Relaxed surfaces of Y3ScS6 (Pnnm)

Miller indices refer to the conventional cell with roughly a = 13.4 Å, b = 16.3 Å, c = 3.8 Å. A slab's termination, or an adsorbate's site, needn't be the most stable one. Unless it was free, the lattice is the bulk crystal's, which may come from another functional.

A (100) slab (24 S, 4 Sc and 12 Y atoms), relaxed in r2SCAN with the first 15 atoms held:
40
Lattice="3.8066 0 0 0 16.3335 0 0 0 28.8498" pbc="T T F"
Sc 0 0 11.896
Sc 0 8.167 11.896
S 1.903 6.461 12.162
Y 1.903 3.613 12.505
S 1.903 15.054 13.151
S 0 12.278 13.35
S 0 1.864 13.519
S 0 4.737 14.415
S 0 8.533 14.435
Y 1.903 10.603 14.391
Y 1.903 6.496 15.294
Y 0 14.663 15.264
S 1.903 0.366 16.122
S 1.903 12.904 16.142
Y 0 2.436 16.166
S 1.903 3.756 7.621
Y 0 2.375 8.847
S 0 11.498 8.814
S 0 7.698 9.021
Y 1.903 9.809 8.959
Y 1.903 5.767 9.466
S 0 14.488 10.232
S 1.903 1.277 10.469
S 0 4.257 10.602
Y 1.903 12.975 11.306
S 1.903 9.879 11.554
S 1.903 9.901 16.941
S 1.903 4.157 16.994
S 0 6.912 17.287
Y 0 11.553 18.101
S 0 14.844 18.208
Sc 1.903 0.216 18.786
S 0 1.957 18.903
Sc 1.903 8.133 18.857
Y 0 4.763 19.003
S 0 9.372 19.82
S 1.903 12.288 20.001
S 1.903 5.986 20.279
Y 0 14.099 20.697
S 1.903 15.837 21.203

A (010) slab (24 S, 4 Sc and 12 Y atoms), relaxed in r2SCAN:
40
Lattice="3.8066 0 0 0 13.5302 0 0 0 32.574" pbc="T T F"
S 1.903 5.411 8.245
Y 0 7.405 8.366
S 1.903 9.246 8.783
S 0 1.753 10.028
Y 0 4.237 10.011
S 1.903 12.129 10.715
S 0 7.069 10.888
Y 0 10.159 10.876
Sc 0 0.121 11.772
S 1.903 4.253 12.011
Sc 1.903 6.717 12.568
S 1.903 9.252 12.752
S 1.903 1.22 13.301
S 0 11.895 13.818
Y 0 3.253 13.958
S 0 6.512 14.187
Y 0 9.297 14.772
Y 1.903 12.913 15.541
S 1.903 4.274 15.725
S 0 1.434 16.115
S 1.903 8.199 16.459
S 0 11.04 16.849
Y 0 6.148 17.033
Y 1.903 2.532 17.802
S 1.903 13.277 18.387
Y 1.903 10.018 18.616
S 1.903 5.13 18.756
S 0 7.985 19.273
S 0 2.487 19.822
Sc 0 13.482 20.006
S 0 11.018 20.563
Sc 1.903 6.886 20.802
S 1.903 0.303 21.686
Y 1.903 3.394 21.698
S 0 5.364 21.859
S 1.903 8.518 22.546
Y 1.903 11.002 22.563
S 0 2.481 23.791
Y 1.903 0.64 24.208
S 0 12.176 24.329

A (100) slab (24 S, 4 Sc and 12 Y atoms), relaxed in r2SCAN with the first 16 atoms held:
40
Lattice="3.8066 0 0 0 16.3335 0 0 0 27.9585" pbc="T T F"
S 1.903 9.873 11.654
Sc 0 0 11.92
Sc 0 8.167 11.92
S 1.903 6.461 12.187
Y 1.903 3.613 12.53
S 1.903 15.054 13.175
S 0 12.278 13.375
S 0 1.864 13.543
S 0 4.737 14.439
Y 1.903 10.603 14.415
S 0 8.533 14.459
Y 1.903 6.496 15.318
Y 0 14.663 15.288
S 1.903 0.366 16.147
Y 0 2.436 16.191
S 1.903 12.904 16.166
S 1.903 15.624 7.148
S 1.903 3.674 7.649
Y 0 14.039 7.741
S 0 11.331 8.098
Y 0 2.164 8.729
Y 1.903 9.652 8.973
S 0 7.685 9.122
Y 1.903 5.689 9.5
S 0 14.266 10.301
S 1.903 1.161 10.522
S 0 4.096 10.586
Y 1.903 12.87 11.599
S 1.903 9.898 16.93
S 1.903 4.114 17.051
S 0 6.907 17.333
Y 0 11.695 18.151
S 0 14.719 18.374
Sc 1.903 0.028 18.602
S 0 1.805 18.95
Sc 1.903 8.209 18.868
Y 0 4.755 19.046
S 0 9.41 19.928
S 1.903 12.11 19.907
S 1.903 6.006 20.286

A (110) slab (24 S, 4 Sc and 12 Y atoms), relaxed in r2SCAN with the first 16 atoms held:
40
Lattice="3.8066 0 0 0 21.2097 0 0 0 25.9308" pbc="T T F"
S 0 0.44 11.199
S 0 6.436 11.418
Y 0 9.493 11.37
S 1.903 3.486 11.627
S 0 14.431 12.037
Y 1.903 20.084 12.554
S 1.903 17.195 12.673
Sc 0 2.342 12.921
Sc 1.903 12.947 12.921
S 1.903 8.699 13.169
Y 1.903 5.81 13.288
S 0 11.463 13.804
S 1.903 1.198 14.214
S 0 19.458 14.423
Y 0 16.401 14.471
S 0 4.244 14.642
S 0 6.427 7.507
S 0 11.204 7.698
Sc 0 8.877 7.924
S 0 3.257 8.635
S 1.903 15.138 9.14
Y 1.903 5.626 9.267
S 1.903 8.497 9.509
Y 0 13.209 9.466
Y 1.903 1.78 9.68
S 1.903 18.868 10.044
Y 0 16.926 10.525
S 1.903 11.581 10.812
S 1.903 14.238 15.283
Y 0 8.902 15.597
S 1.903 6.962 15.698
Y 0 12.493 16.129
Y 1.903 20.166 16.2
S 1.903 17.457 16.283
Y 1.903 2.851 16.529
S 1.903 10.711 16.781
S 0 0.768 17.168
S 0 4.339 17.953
Sc 1.903 6.323 18.053
S 0 7.869 18.369

A (210) slab (48 S, 8 Sc and 24 Y atoms), relaxed in r2SCAN with the first 34 atoms held:
80
Lattice="3.8066 0 0 0 35.3583 0 0 0 28.537" pbc="T T F"
Y 0 27.297 11.808
S 1.903 18.724 11.973
S 0 14.033 12.068
S 1.903 29.301 12.076
S 0 2.834 12.202
Y 1.903 8.749 12.168
Y 1.903 33.234 12.335
S 0 35.195 12.473
S 0 24.535 12.581
Sc 0 5.177 12.988
Sc 1.903 22.857 12.988
S 0 21.179 13.395
S 0 10.518 13.503
Y 1.903 12.479 13.641
Y 1.903 1.606 13.808
S 0 7.521 13.774
S 1.903 16.412 13.9
S 0 31.681 13.908
S 1.903 26.989 14.003
Y 0 18.416 14.168
S 1.903 4.476 14.637
Y 1.903 29.785 14.741
S 1.903 34.465 15.214
S 0 13.649 15.443
S 1.903 23.49 15.474
Y 0 25.7 15.488
S 0 1.987 15.884
S 1.903 19.615 15.905
Y 0 9.063 16.001
Sc 1.903 15.311 16.113
Sc 0 32.991 16.113
Y 0 21.56 16.225
S 1.903 11.008 16.321
S 0 28.636 16.343
S 1.903 31.694 7.569
S 1.903 6.885 7.665
S 0 11.075 7.69
Y 0 33.299 8.37
Y 1.903 9.469 8.546
S 1.903 3.406 8.935
S 1.903 14.16 8.923
S 1.903 35.157 9.076
Y 0 5.783 9.15
S 0 28.665 9.319
S 0 17.391 9.554
Sc 0 12.662 9.687
Sc 1.903 30.2 9.662
Y 0 1.757 9.789
Y 0 24.058 10.004
S 1.903 25.833 9.985
S 0 8.375 10.229
S 1.903 22.019 10.216
Y 0 19.75 10.569
S 0 32.054 10.661
S 1.903 11.259 10.814
Y 1.903 15.861 10.88
S 1.903 5.865 11.352
S 1.903 7.17 16.715
S 0 16.93 17.003
S 1.903 31.487 17
Y 0 4.842 17.062
Y 1.903 1.05 17.455
S 1.903 26.049 17.656
Y 0 12.273 17.865
Y 1.903 18.341 18.217
S 0 23.059 18.306
S 1.903 3.44 18.398
S 1.903 14.09 18.421
S 0 34.471 18.508
Y 1.903 28.794 18.579
S 0 9.669 18.867
Sc 1.903 7.809 19.095
Y 1.903 32.593 19.342
S 0 19.899 19.433
S 0 6.275 19.544
Sc 0 25.399 19.466
Y 1.903 22.038 19.799
S 0 30.949 19.967
S 0 27.724 20.122
S 1.903 24.337 20.922
